Relaxed point defects in Al8Sb2Te9 (P21)

Each is one defect in a periodic cell, named by the atoms that it adds and removes. Nearby atoms may have rearranged, and its site needn't be the most stable one. Unless it was free, the lattice is the bulk crystal's, which may come from another functional.

One interstitial Al atom (Al33Sb8Te36, charge +3), loosely relaxed in r2SCAN:
77
Lattice="0.6165 7.02 -11.3128 0.6165 -7.02 -11.3128 -15.2288 0 0.0431" pbc="T T T"
Te -1.331 -0.803 -20.781
Al -10.083 -0.037 -20.348
Te -12.6 -0.842 -19.803
Al -6.217 -0.036 -19.382
Sb -8.517 -0.751 -18.379
Al -2.004 -0.032 -18.432
Te -4.377 -0.972 -17.666
Al -13.042 -0.087 -17.281
Sb -13.079 2.589 -17.261
Al -0.291 -3.567 -16.598
Sb -0.248 -0.898 -16.618
Al -0.285 3.407 -16.631
Te -8.962 2.543 -16.255
Sb -4.825 -4.292 -15.537
Te -11.201 -0.849 -15.531
Sb -4.815 2.737 -15.535
Al -11.324 3.504 -15.477
Al -11.308 -3.527 -15.447
Al -4.886 0.116 -15.249
Te -7.305 -0.865 -14.574
Al -7.114 3.479 -14.553
Al -7.121 -3.559 -14.541
Al -0.821 0.053 -14.213
Te -0.726 -4.342 -14.11
Te -0.723 2.703 -14.098
Al -3.227 -3.55 -13.608
Al -3.235 3.505 -13.601
Te -3.179 -0.855 -13.435
Al -11.983 0.218 -13.222
Te -11.913 -4.303 -13.107
Te -11.958 2.761 -13.107
Te -14.286 -0.956 -12.421
Te -14.286 6.107 -12.402
Te -7.997 -4.345 -12.133
Al -7.835 0.02 -12.146
Te -7.993 2.685 -12.143
Te -10.237 -0.951 -11.517
Te -10.259 6.071 -11.525
Te -3.682 -4.45 -11.096
Te -3.7 2.556 -11.105
Al -6.096 -3.522 -10.493
Te -5.975 -0.842 -10.47
Al -6.099 3.525 -10.494
Te -5.941 6.196 -10.476
Te 0.399 -4.373 -10.306
Te 0.373 2.72 -10.236
Al 0.281 0.09 -10.126
Te -2.106 -0.83 -9.493
Al -1.814 -3.519 -9.379
Al -1.991 3.665 -9.345
Te -10.793 -4.366 -9.186
Te -10.759 2.713 -9.201
Al -10.58 0.057 -9.063
Al -13.228 -3.652 -8.425
Te -13.086 -0.866 -8.391
Al -13.119 3.522 -8.321
Te -6.658 -4.365 -8.05
Al -6.833 -0.024 -8.067
Te -6.643 2.659 -8.053
Al -9.086 -3.407 -7.372
Al -9.051 3.652 -7.351
Sb -9.126 -0.773 -7.06
Te -2.769 -4.36 -7.047
Al -2.611 0.042 -7.032
Te -2.777 2.682 -7.015
Te -4.972 -0.978 -6.376
Al -13.688 -0.038 -5.863
Sb -13.702 2.616 -5.923
Sb -0.871 -0.934 -5.308
Te -9.574 2.542 -4.954
Te -11.777 -0.842 -4.25
Al -5.472 0.106 -3.917
Te -7.901 -0.858 -3.246
Al -1.336 -0.008 -2.846
Te -3.762 -0.841 -2.111
Al -12.707 0.147 -1.923
Al -8.477 -0.002 -0.8

Te in place of one Al atom (Al31Sb8Te37, charge +3), loosely relaxed in r2SCAN:
76
Lattice="0.6165 7.02 -11.3128 0.6165 -7.02 -11.3128 -15.2288 0 0.0431" pbc="T T T"
Te -1.514 -0.823 -20.755
Al -10.368 0.026 -20.449
Te -12.831 -0.795 -20.009
Al -6.275 0.035 -19.043
Sb -8.767 -0.992 -18.552
Al -1.983 -0.05 -18.379
Te -2.196 2.615 -18.349
Te -4.396 -1.003 -17.505
Al -12.984 -0.087 -17.457
Sb -13.133 2.591 -17.284
Al -0.279 -3.614 -16.582
Sb -0.158 -0.933 -16.607
Al -0.352 3.383 -16.631
Te -10.675 -0.87 -16.259
Te -9.088 2.618 -16.105
Al -11.213 -3.518 -15.69
Sb -4.782 -4.313 -15.46
Sb -4.89 2.7 -15.474
Al -11.485 3.691 -15.486
Al -4.833 0.091 -15.085
Al -7.062 -3.572 -14.459
Te -7.265 -0.884 -14.463
Al -7.151 3.458 -14.436
Al -0.732 -0.029 -14.182
Te -0.677 -4.405 -14.062
Te -0.881 2.635 -14.133
Al -3.19 -3.602 -13.512
Al -3.333 3.482 -13.532
Te -12.084 0.417 -13.414
Te -11.82 -4.134 -13.261
Te -3.084 -0.908 -13.337
Te -12.525 3.269 -13.078
Te -14.09 6.041 -12.563
Te -14.259 -0.908 -12.33
Te -8.07 2.661 -12.05
Te -8.003 -4.311 -12.049
Al -7.817 -0.009 -12.018
Te -10.3 6.155 -11.567
Te -10.237 -0.965 -11.438
Te -3.699 -4.536 -11.028
Te -3.773 2.566 -11.042
Al -6.07 -3.547 -10.414
Te -5.885 -0.864 -10.422
Al -6.145 3.509 -10.42
Te 0.337 -4.268 -10.324
Te 0.225 2.541 -10.219
Te -6.166 6.188 -10.179
Te -2.127 -0.813 -9.455
Al -1.895 -3.39 -9.339
Al -1.924 3.633 -9.309
Te -10.89 2.665 -9.227
Te -10.871 -4.335 -9.13
Al -10.831 0.005 -9.006
Te -13.304 -0.801 -8.52
Al -13.351 3.521 -8.492
Al -13.31 -3.474 -8.416
Al -6.777 -0.074 -8.018
Te -6.655 2.624 -7.987
Te -6.745 -4.34 -7.919
Al -9.137 3.366 -7.376
Al -9.192 -3.419 -7.273
Sb -9.144 -0.789 -7.176
Al -2.652 -0.02 -7.086
Te -2.788 2.65 -6.971
Te -5.003 -1.008 -6.257
Al -13.703 -0.03 -6.024
Sb -13.713 2.634 -6.025
Sb -0.87 -0.959 -5.361
Te -9.469 2.435 -4.925
Te -11.731 -0.722 -4.396
Al -5.455 0.091 -3.832
Te -7.866 -0.872 -3.094
Al -1.344 -0.072 -2.931
Al -12.576 0.319 -2.084
Te -3.732 -0.87 -2.04
Al -8.486 0.05 -0.692

Te in place of one Al atom (Al31Sb8Te37, charge +1), relaxed in r2SCAN:
76
Lattice="0.6165 7.02 -11.3128 0.6165 -7.02 -11.3128 -15.2288 0 0.0431" pbc="T T T"
Te -1.425 -0.81 -20.778
Te -12.795 -0.81 -20.361
Al -10.217 -0.051 -20.432
Al -6.336 -0.034 -19.373
Al -2.116 0.021 -18.479
Sb -8.668 -0.776 -18.425
Te -4.471 -0.959 -17.658
Te -12.997 -0.145 -17.4
Sb -13.164 2.752 -17.268
Al -0.272 -3.599 -16.603
Sb -0.454 -0.88 -16.572
Al -0.41 3.466 -16.577
Te -8.972 2.527 -16.249
Sb -4.823 -4.28 -15.498
Sb -4.832 2.751 -15.488
Al -11.288 -3.497 -15.385
Al -11.327 3.456 -15.417
Te -10.885 -0.883 -15.22
Al -4.864 0.128 -15.208
Al -7.124 -3.553 -14.519
Te -7.265 -0.859 -14.503
Al -7.143 3.47 -14.515
Te -0.703 -4.324 -14.079
Al -0.673 0.075 -14.08
Te -0.735 2.739 -14.053
Al -3.211 -3.543 -13.574
Te -3.105 -0.851 -13.465
Al -3.253 3.506 -13.541
Te -11.97 -4.368 -13.094
Al -12.069 0.117 -13.108
Te -11.966 2.698 -13.08
Te -14.273 5.999 -12.486
Te -14.287 -0.96 -12.375
Te -8.025 -4.334 -12.116
Al -7.898 -0.002 -12.064
Te -8.032 2.679 -12.113
Te -10.258 6.045 -11.568
Te -10.264 -0.962 -11.382
Te -3.697 -4.446 -11.077
Te -3.72 2.569 -11.062
Al -6.099 -3.502 -10.495
Te -5.95 -0.822 -10.466
Al -6.117 3.515 -10.483
Te -5.991 6.195 -10.439
Te 0.291 -4.425 -10.199
Te 0.263 2.503 -10.172
Te -2.056 -0.784 -9.475
Al -1.886 -3.346 -9.338
Al -1.884 3.632 -9.32
Te -10.856 -4.364 -9.152
Te -10.839 2.662 -9.159
Al -10.743 -0.01 -8.929
Al -13.27 -3.48 -8.476
Te -13.258 -0.798 -8.478
Al -13.285 3.559 -8.509
Te -6.701 -4.371 -8.054
Al -6.841 -0.037 -8.056
Te -6.696 2.661 -8.042
Al -9.121 -3.397 -7.369
Al -9.134 3.619 -7.363
Al -2.629 0.001 -7.12
Te -2.836 -4.336 -7.025
Sb -9.121 -0.779 -7.028
Te -2.786 2.677 -6.987
Te -5.003 -0.951 -6.333
Al -13.675 0.004 -5.977
Sb -13.647 2.729 -5.97
Sb -0.877 -0.873 -5.322
Te -9.568 2.534 -4.927
Te -11.804 -0.88 -4.297
Al -5.49 0.115 -3.905
Te -7.917 -0.857 -3.226
Al -1.345 0.017 -2.856
Te -3.77 -0.828 -2.103
Al -12.706 0.1 -1.975
Al -8.491 0.009 -0.793

Te in place of one Al atom (Al31Sb8Te37, charge +2, atomic moments summing to 0.6 μB), loosely relaxed in r2SCAN:
76
Lattice="0.6165 7.02 -11.3128 0.6165 -7.02 -11.3128 -15.2288 0 0.0431" pbc="T T T"
Te -1.495 -0.812 -20.763
Al -10.292 -0.004 -20.413
Te -12.772 -0.81 -19.973
Al -6.275 -0.001 -19.156
Sb -8.711 -0.925 -18.493
Al -2.013 -0.037 -18.397
Te -2.199 2.632 -18.361
Te -4.414 -0.994 -17.549
Al -13.037 -0.074 -17.436
Sb -13.146 2.605 -17.324
Al -0.302 -3.604 -16.604
Sb -0.211 -0.924 -16.625
Al -0.351 3.411 -16.643
Te -10.844 -0.817 -16.076
Te -9.087 2.586 -16.137
Al -11.274 -3.484 -15.63
Sb -4.814 -4.312 -15.477
Sb -4.909 2.704 -15.495
Al -11.478 3.665 -15.527
Al -4.888 0.091 -15.128
Al -7.098 -3.568 -14.477
Al -7.174 3.446 -14.455
Te -7.304 -0.882 -14.442
Al -0.782 -0.007 -14.208
Te -0.903 2.655 -14.15
Te -0.715 -4.373 -14.085
Al -3.354 3.493 -13.55
Al -3.224 -3.581 -13.535
Te -3.14 -0.888 -13.371
Te -12.117 0.368 -13.423
Te -11.835 -4.144 -13.211
Te -12.544 3.194 -13.18
Te -14.141 6.094 -12.499
Te -14.323 -0.895 -12.373
Te -7.992 -4.337 -12.064
Te -8.062 2.636 -12.06
Al -7.798 -0.043 -11.959
Te -10.303 6.13 -11.566
Te -10.083 -1.093 -11.256
Te -3.759 2.569 -11.058
Te -3.692 -4.514 -11.045
Al -6.069 -3.538 -10.427
Te -5.827 -0.864 -10.393
Al -6.143 3.502 -10.437
Te 0.341 -4.311 -10.326
Te -6.09 6.18 -10.276
Te 0.252 2.563 -10.217
Te -2.008 -0.813 -9.451
Al -1.871 -3.392 -9.349
Al -1.909 3.644 -9.326
Te -10.868 2.638 -9.198
Te -10.855 -4.356 -9.126
Al -10.717 -0.029 -8.921
Te -13.229 -0.805 -8.514
Al -13.319 3.512 -8.473
Al -13.296 -3.479 -8.449
Te -6.728 -4.362 -7.956
Al -6.774 -0.084 -8.01
Te -6.666 2.622 -8.002
Al -9.13 3.454 -7.378
Al -9.164 -3.415 -7.288
Al -2.619 -0.011 -7.104
Sb -9.084 -0.793 -7.02
Te -2.799 2.655 -6.999
Te -4.965 -1.002 -6.276
Al -13.696 -0.036 -6.025
Sb -13.726 2.632 -6.007
Sb -0.867 -0.933 -5.34
Te -9.524 2.487 -4.928
Te -11.758 -0.729 -4.359
Al -5.465 0.09 -3.857
Te -7.882 -0.879 -3.128
Al -1.336 -0.043 -2.902
Te -3.745 -0.856 -2.06
Al -12.618 0.307 -2.041
Al -8.487 0.022 -0.717

Sb in place of one Al atom (Al31Sb9Te36, charge +2), relaxed in r2SCAN:
76
Lattice="0.6165 7.02 -11.3128 0.6165 -7.02 -11.3128 -15.2288 0 0.0431" pbc="T T T"
Te -1.461 -0.811 -20.755
Al -10.247 -0.004 -20.39
Te -12.736 -0.804 -19.92
Al -6.26 -0.006 -19.212
Sb -8.666 -0.875 -18.463
Al -1.998 -0.034 -18.393
Te -2.184 2.632 -18.342
Te -4.403 -0.982 -17.575
Al -13.042 -0.081 -17.388
Sb -13.131 2.598 -17.291
Al -0.296 -3.611 -16.585
Sb -0.218 -0.928 -16.599
Al -0.339 3.406 -16.617
Te -9.046 2.586 -16.169
Te -10.898 -0.825 -15.92
Al -11.283 -3.522 -15.578
Sb -4.809 -4.303 -15.481
Sb -4.881 2.719 -15.493
Al -11.432 3.622 -15.51
Al -4.867 0.102 -15.156
Al -7.1 -3.568 -14.491
Te -7.294 -0.874 -14.494
Al -7.155 3.471 -14.477
Al -0.771 -0.007 -14.173
Te -0.71 -4.387 -14.069
Te -0.85 2.659 -14.113
Al -3.217 -3.581 -13.535
Al -3.317 3.486 -13.547
Te -3.143 -0.886 -13.376
Sb -12.097 0.26 -13.381
Te -11.853 -4.213 -13.178
Te -12.366 3.056 -13.122
Te -14.154 6.033 -12.489
Te -14.336 -0.967 -12.349
Te -8.002 -4.323 -12.077
Al -7.835 0.007 -12.057
Te -8.058 2.676 -12.079
Te -10.26 -0.946 -11.45
Te -10.292 6.121 -11.546
Te -3.747 2.569 -11.054
Te -3.692 -4.504 -11.043
Al -6.074 -3.53 -10.449
Te -5.924 -0.846 -10.439
Al -6.126 3.522 -10.448
Te 0.332 -4.331 -10.292
Te -6.039 6.2 -10.33
Te 0.266 2.562 -10.201
Te -2.086 -0.809 -9.465
Al -1.878 -3.382 -9.337
Al -1.898 3.643 -9.317
Te -10.871 2.671 -9.192
Te -10.858 -4.345 -9.135
Al -10.807 0.012 -8.965
Te -13.289 -0.807 -8.502
Al -13.319 3.522 -8.453
Al -13.295 -3.489 -8.426
Te -6.712 -4.355 -7.982
Al -6.805 -0.053 -8.032
Te -6.67 2.642 -8.015
Al -9.122 3.512 -7.378
Al -9.15 -3.411 -7.322
Sb -9.137 -0.782 -7.119
Al -2.633 -0.013 -7.102
Te -2.79 2.656 -6.989
Te -5 -0.985 -6.295
Al -13.703 -0.044 -5.997
Sb -13.718 2.628 -5.987
Sb -0.882 -0.936 -5.333
Te -9.526 2.497 -4.939
Te -11.761 -0.763 -4.345
Al -5.473 0.098 -3.866
Te -7.899 -0.86 -3.154
Al -1.331 -0.06 -2.886
Te -3.749 -0.859 -2.071
Al -12.637 0.241 -2.023
Al -8.49 0.026 -0.728

Sb in place of one Al atom (Al31Sb9Te36, charge +1, atomic moments summing to 0.6 μB), relaxed in r2SCAN:
76
Lattice="0.6165 7.02 -11.3128 0.6165 -7.02 -11.3128 -15.2288 0 0.0431" pbc="T T T"
Te -1.452 -0.808 -20.76
Al -10.174 -0.023 -20.353
Te -12.685 -0.812 -19.916
Al -6.224 -0.033 -19.347
Sb -8.555 -0.796 -18.438
Al -2.023 -0.031 -18.402
Te -2.197 2.64 -18.338
Te -4.414 -0.975 -17.619
Al -13.085 -0.086 -17.395
Sb -13.129 2.596 -17.281
Al -0.317 -3.603 -16.603
Sb -0.255 -0.924 -16.62
Al -0.337 3.412 -16.624
Te -9.051 2.56 -16.179
Te -11.077 -0.899 -15.879
Al -11.339 -3.548 -15.563
Sb -4.835 -4.297 -15.485
Sb -4.893 2.726 -15.501
Al -11.424 3.604 -15.495
Al -4.911 0.104 -15.198
Al -7.135 -3.556 -14.509
Te -7.335 -0.863 -14.486
Al -7.174 3.467 -14.493
Al -0.781 0.012 -14.194
Te -0.729 -4.354 -14.085
Te -0.829 2.68 -14.116
Al -3.232 -3.555 -13.555
Al -3.305 3.49 -13.567
Te -3.174 -0.863 -13.419
Sb -12.062 0.238 -13.272
Te -11.879 -4.232 -13.162
Te -12.318 3.049 -13.127
Te -14.227 6.112 -12.441
Te -14.407 -0.908 -12.327
Te -7.999 -4.332 -12.091
Te -8.05 2.666 -12.085
Al -7.831 -0.009 -12.021
Te -10.288 6.113 -11.539
Te -10.164 -1.025 -11.292
Te -3.688 -4.478 -11.061
Te -3.726 2.563 -11.073
Al -6.073 -3.514 -10.464
Al -6.111 3.516 -10.473
Te -5.888 -0.834 -10.433
Te -5.96 6.194 -10.443
Te 0.328 -4.399 -10.236
Te 0.277 2.577 -10.202
Te -2.048 -0.818 -9.463
Al -1.864 -3.39 -9.329
Al -1.891 3.646 -9.323
Te -10.853 2.662 -9.154
Te -10.847 -4.358 -9.132
Al -10.738 0.001 -8.881
Te -13.239 -0.825 -8.496
Al -13.284 -3.51 -8.416
Al -13.304 3.522 -8.446
Te -6.694 -4.367 -8.021
Al -6.812 -0.05 -8.037
Te -6.672 2.648 -8.038
Al -9.103 3.6 -7.379
Al -9.132 -3.42 -7.327
Al -2.626 -0.015 -7.11
Sb -9.093 -0.796 -7.014
Te -2.807 2.653 -7.006
Te -4.994 -0.973 -6.307
Al -13.714 -0.064 -6.006
Sb -13.746 2.601 -5.995
Sb -0.89 -0.932 -5.326
Te -9.554 2.526 -4.957
Te -11.788 -0.77 -4.325
Al -5.488 0.101 -3.88
Te -7.918 -0.861 -3.188
Al -1.335 -0.022 -2.883
Te -3.758 -0.852 -2.094
Al -12.677 0.224 -1.993
Al -8.49 0.013 -0.755

Al in place of one Te atom (Al33Sb8Te35, charge +1), relaxed in r2SCAN:
76
Lattice="0.6165 7.02 -11.3128 0.6165 -7.02 -11.3128 -15.2288 0 0.0431" pbc="T T T"
Te -1.499 -0.767 -20.747
Al -10.058 -0.027 -20.275
Te -12.559 -0.813 -19.717
Al -6.203 -0.041 -19.357
Sb -8.484 -0.805 -18.352
Al -2.01 0.004 -18.37
Te -4.379 -0.971 -17.626
Sb -13.067 2.621 -17.388
Al -13.055 -0.042 -17.226
Al -0.306 -3.582 -16.661
Al -0.271 3.428 -16.682
Sb -0.253 -0.912 -16.61
Te -8.975 2.559 -16.23
Sb -4.899 -4.276 -15.586
Al -11.379 -3.487 -15.486
Te -11.193 -0.824 -15.526
Sb -4.838 2.748 -15.531
Al -11.38 3.487 -15.5
Al -4.899 0.128 -15.215
Al -7.173 -3.547 -14.543
Te -7.319 -0.85 -14.517
Al -7.133 3.481 -14.529
Al -0.735 -0.018 -14.151
Te -0.735 2.683 -14.164
Te -0.835 -4.23 -14.121
Al -3.355 -3.473 -13.641
Al -3.227 3.482 -13.601
Te -3.187 -0.809 -13.409
Al -12.142 0.132 -13.207
Te -11.987 2.712 -13.152
Te -11.968 -4.177 -13.089
Te -14.343 -0.892 -12.321
Te -8.097 -4.339 -12.153
Al -7.897 0.016 -12.08
Te -8.012 2.694 -12.122
Te -10.291 -0.924 -11.482
Te -10.324 6.066 -11.478
Te -3.874 -4.494 -11.214
Te -3.672 2.578 -11.091
Al -6.198 -3.499 -10.509
Al -6.083 3.506 -10.502
Te -6.002 6.189 -10.476
Al 0.339 -4.799 -10.395
Te -5.987 -0.83 -10.447
Te 0.35 2.678 -10.251
Al -1.893 -3.583 -9.619
Te -1.938 -0.964 -9.453
Al -1.839 3.669 -9.355
Te -10.636 -4.385 -9.16
Te -10.839 2.643 -9.149
Al -10.758 -0.046 -8.979
Al -13.15 -3.718 -8.649
Te -13.219 -0.958 -8.481
Al -13.266 3.503 -8.412
Te -6.672 2.652 -8.061
Te -6.608 -4.367 -8.041
Al -6.852 -0.035 -8.033
Al -9.105 3.597 -7.367
Al -9.021 -3.392 -7.316
Te -2.707 -4.364 -7.147
Al -2.581 -0.094 -7.116
Te -2.765 2.603 -7.059
Sb -9.15 -0.77 -7.038
Te -4.997 -0.97 -6.339
Al -13.682 -0.112 -5.981
Sb -13.723 2.574 -5.957
Sb -0.864 -0.905 -5.217
Te -9.634 2.538 -4.93
Te -11.943 -0.837 -4.104
Al -5.512 0.124 -3.922
Te -7.939 -0.85 -3.226
Al -1.429 0.133 -2.803
Te -3.803 -0.843 -2.107
Al -12.721 0.29 -1.792
Al -8.537 0.006 -0.79
Te -15.085 -0.179 -0.604

Al in place of one Te atom (Al33Sb8Te35, charge +3), relaxed in r2SCAN:
76
Lattice="0.6165 7.02 -11.3128 0.6165 -7.02 -11.3128 -15.2288 0 0.0431" pbc="T T T"
Al -14.035 0.816 -21.157
Te -1.253 -0.545 -20.797
Al -9.965 -0.009 -20.381
Te -12.449 -0.888 -19.675
Al -6.238 -0.029 -19.4
Sb -8.509 -0.811 -18.381
Al -1.999 0.068 -18.365
Te -4.366 -0.927 -17.699
Sb -13.129 2.596 -17.302
Al -13.067 -0.052 -17.162
Al -0.283 -3.558 -16.602
Sb -0.27 -0.88 -16.6
Al -0.273 3.524 -16.567
Te -8.985 2.529 -16.277
Te -11.17 -0.86 -15.551
Sb -4.841 -4.237 -15.527
Al -11.35 -3.535 -15.507
Sb -4.854 2.789 -15.516
Al -11.344 3.487 -15.509
Al -4.88 0.162 -15.243
Al -7.16 -3.503 -14.584
Te -7.311 -0.816 -14.583
Al -7.167 3.503 -14.556
Al -0.723 0.055 -14.141
Te -0.739 2.75 -14.087
Te -0.738 -4.224 -14.046
Al -3.253 -3.408 -13.627
Al -3.242 3.546 -13.592
Te -3.171 -0.748 -13.412
Al -12.133 0.139 -13.246
Te -11.982 2.717 -13.17
Te -11.952 -4.25 -13.124
Te -14.328 -0.902 -12.373
Te -8.074 -4.322 -12.188
Te -14.307 6.381 -12.174
Al -7.913 0.033 -12.141
Te -8.027 2.709 -12.143
Te -10.292 -0.956 -11.556
Te -10.249 6.032 -11.542
Te -3.779 -4.409 -11.111
Te -3.663 2.711 -11.054
Al -6.228 -3.47 -10.522
Te -6.005 -0.804 -10.495
Al -6.122 3.538 -10.503
Te -5.977 6.217 -10.492
Te 0.331 2.633 -10.291
Te -1.954 -0.687 -9.443
Al -1.772 3.74 -9.379
Te -10.83 -4.392 -9.227
Al -2.651 -3.056 -9.181
Te -10.856 2.578 -9.199
Al -10.816 -0.136 -9.053
Al -13.386 -3.952 -8.584
Te -13.297 -1.112 -8.542
Al -13.271 3.369 -8.441
Te -6.72 -4.354 -8.08
Al -6.897 -0.024 -8.086
Te -6.688 2.659 -8.069
Al -9.146 -3.39 -7.373
Al -9.13 3.58 -7.413
Sb -9.2 -0.774 -7.091
Al -2.63 0.112 -7.059
Te -2.771 2.801 -7.051
Te -2.819 -4.299 -6.918
Te -5.003 -0.889 -6.368
Al -13.687 -0.152 -6.054
Sb -13.726 2.549 -5.969
Sb -0.886 -0.825 -5.245
Te -9.598 2.534 -4.97
Te -11.878 -0.856 -4.235
Al -5.513 0.16 -3.927
Te -7.938 -0.825 -3.279
Al -1.41 0.144 -2.809
Te -3.798 -0.779 -2.11
Al -12.618 0.224 -1.909
Al -8.488 0.029 -0.843

Al in place of one Te atom (Al33Sb8Te35, charge -1), relaxed in r2SCAN:
76
Lattice="0.6165 7.02 -11.3128 0.6165 -7.02 -11.3128 -15.2288 0 0.0431" pbc="T T T"
Te -1.567 -0.85 -20.736
Al -10.199 0.004 -20.349
Te -12.678 -0.799 -19.796
Al -6.245 -0.066 -19.391
Sb -8.567 -0.77 -18.454
Al -2.189 0.083 -18.398
Al -2.268 2.622 -18.143
Te -4.507 -1.117 -17.661
Al -13.131 -0.015 -17.278
Sb -13.134 2.657 -17.126
Sb -0.338 -0.87 -16.655
Al -0.281 -3.533 -16.544
Al -0.445 3.413 -16.532
Te -8.908 2.557 -16.305
Sb -4.553 2.675 -15.667
Te -11.224 -0.817 -15.585
Sb -4.823 -4.291 -15.504
Al -11.355 -3.486 -15.475
Al -11.304 3.505 -15.431
Al -4.842 0.051 -15.288
Al -6.937 3.468 -14.747
Al -7.133 -3.555 -14.553
Te -7.295 -0.854 -14.554
Al -0.675 0.041 -14.178
Te -0.727 -4.286 -14.026
Te -0.588 2.72 -13.927
Al -3.236 -3.513 -13.563
Al -3.091 3.477 -13.591
Te -3.135 -0.828 -13.46
Al -12.12 0.159 -13.251
Te -11.934 -4.287 -13.126
Te -11.809 2.714 -13.062
Te -14.284 -0.917 -12.378
Te -14.298 6.173 -12.355
Te -7.847 2.702 -12.307
Te -8.066 -4.363 -12.164
Al -7.882 0.021 -12.125
Te -10.272 -0.914 -11.514
Te -10.306 6.084 -11.519
Te -3.724 -4.391 -11.085
Te -3.66 2.562 -11.116
Al -6.123 -3.532 -10.566
Al -6.032 3.523 -10.561
Te -5.972 -0.841 -10.512
Te -5.957 6.206 -10.503
Te 0.337 2.607 -10.15
Te -0.076 -4.479 -9.695
Te -2.106 -0.653 -9.497
Al -1.859 3.645 -9.294
Te -10.972 -4.336 -9.16
Te -10.843 2.671 -9.162
Al -2.298 -3.181 -9.007
Al -10.77 -0.016 -9.016
Te -13.266 -0.807 -8.478
Al -13.272 3.542 -8.38
Al -13.397 -3.488 -8.275
Te -6.705 -4.384 -8.115
Al -6.818 -0.058 -8.094
Te -6.684 2.637 -8.142
Al -9.142 -3.417 -7.447
Al -9.099 3.628 -7.411
Sb -9.127 -0.794 -7.129
Al -2.554 0.034 -7.095
Te -2.763 2.685 -6.954
Te -4.971 -0.944 -6.359
Al -13.672 -0.056 -5.954
Sb -13.71 2.623 -5.933
Sb -0.848 -0.897 -5.274
Te -9.584 2.574 -4.971
Te -11.779 -0.832 -4.247
Al -5.449 0.11 -3.921
Te -7.868 -0.879 -3.268
Al -1.3 0.062 -2.855
Te -3.73 -0.848 -2.137
Al -12.738 0.164 -1.953
Al -8.515 -0.033 -0.811

Al in place of one Te atom (Al33Sb8Te35, charge -3), relaxed in r2SCAN:
76
Lattice="0.6165 7.02 -11.3128 0.6165 -7.02 -11.3128 -15.2288 0 0.0431" pbc="T T T"
Te -1.514 -0.794 -20.752
Al -10.122 0.269 -20.448
Te -12.586 -0.865 -19.804
Al -6.265 0.017 -19.34
Sb -8.594 -0.746 -18.488
Al -2.02 0.008 -18.384
Te -2.168 2.677 -18.263
Te -4.411 -0.929 -17.608
Sb -13.001 2.626 -17.472
Al -13.016 -0.041 -17.351
Al -0.282 -3.566 -16.588
Sb -0.222 -0.883 -16.643
Al -0.178 3.384 -16.64
Te -8.916 2.599 -16.271
Te -11.2 -0.87 -15.568
Al -11.322 3.433 -15.57
Sb -4.832 -4.276 -15.501
Al -11.357 -3.543 -15.438
Sb -4.881 2.754 -15.411
Al -4.915 0.131 -15.182
Te -7.316 -0.875 -14.495
Al -7.219 3.48 -14.471
Al -7.141 -3.606 -14.423
Al -0.697 0.021 -14.195
Te -0.745 -4.336 -14.089
Te -0.722 2.698 -14.106
Al -3.242 -3.53 -13.563
Al -3.215 3.495 -13.541
Te -3.132 -0.834 -13.45
Al -12.123 0.138 -13.27
Te -11.925 2.697 -13.191
Te -11.964 -4.368 -13.093
Te -14.313 -0.911 -12.404
Te -14.318 6.1 -12.39
Al -7.925 0.004 -12.07
Te -8.232 -4.321 -11.988
Te -8.008 2.682 -12.026
Te -10.324 5.933 -11.552
Te -10.322 -0.925 -11.486
Te -3.773 -4.405 -11.073
Te -3.691 2.59 -11.038
Te -6.009 -0.845 -10.453
Te -6.014 6.216 -10.457
Al -6.197 -3.544 -10.44
Al -6.086 3.533 -10.436
Te 0.216 -4.399 -10.203
Te 0.311 2.605 -10.159
Al -10.677 -4.258 -9.57
Te -2.128 -0.794 -9.436
Al -1.909 -3.365 -9.302
Al -1.856 3.668 -9.299
Te -10.844 2.643 -9.113
Al -10.762 -0.041 -8.933
Al -12.977 -3.555 -8.723
Te -13.27 -0.808 -8.5
Al -13.266 3.524 -8.372
Te -6.615 -4.337 -7.979
Al -6.881 -0.019 -8.04
Te -6.661 2.667 -8.006
Al -9.263 -3.483 -7.633
Al -9.104 3.666 -7.349
Sb -9.119 -0.835 -7.063
Al -2.635 -0.013 -7.07
Te -2.777 2.67 -6.978
Te -5.027 -0.937 -6.303
Al -13.684 -0.093 -6.007
Sb -13.715 2.582 -5.928
Sb -0.873 -0.936 -5.314
Te -9.587 2.569 -4.916
Te -11.835 -0.881 -4.285
Al -5.51 0.129 -3.874
Te -7.926 -0.83 -3.162
Al -1.32 -0.007 -2.87
Te -3.757 -0.832 -2.109
Al -12.71 0.065 -1.942
Al -8.614 0.005 -0.731
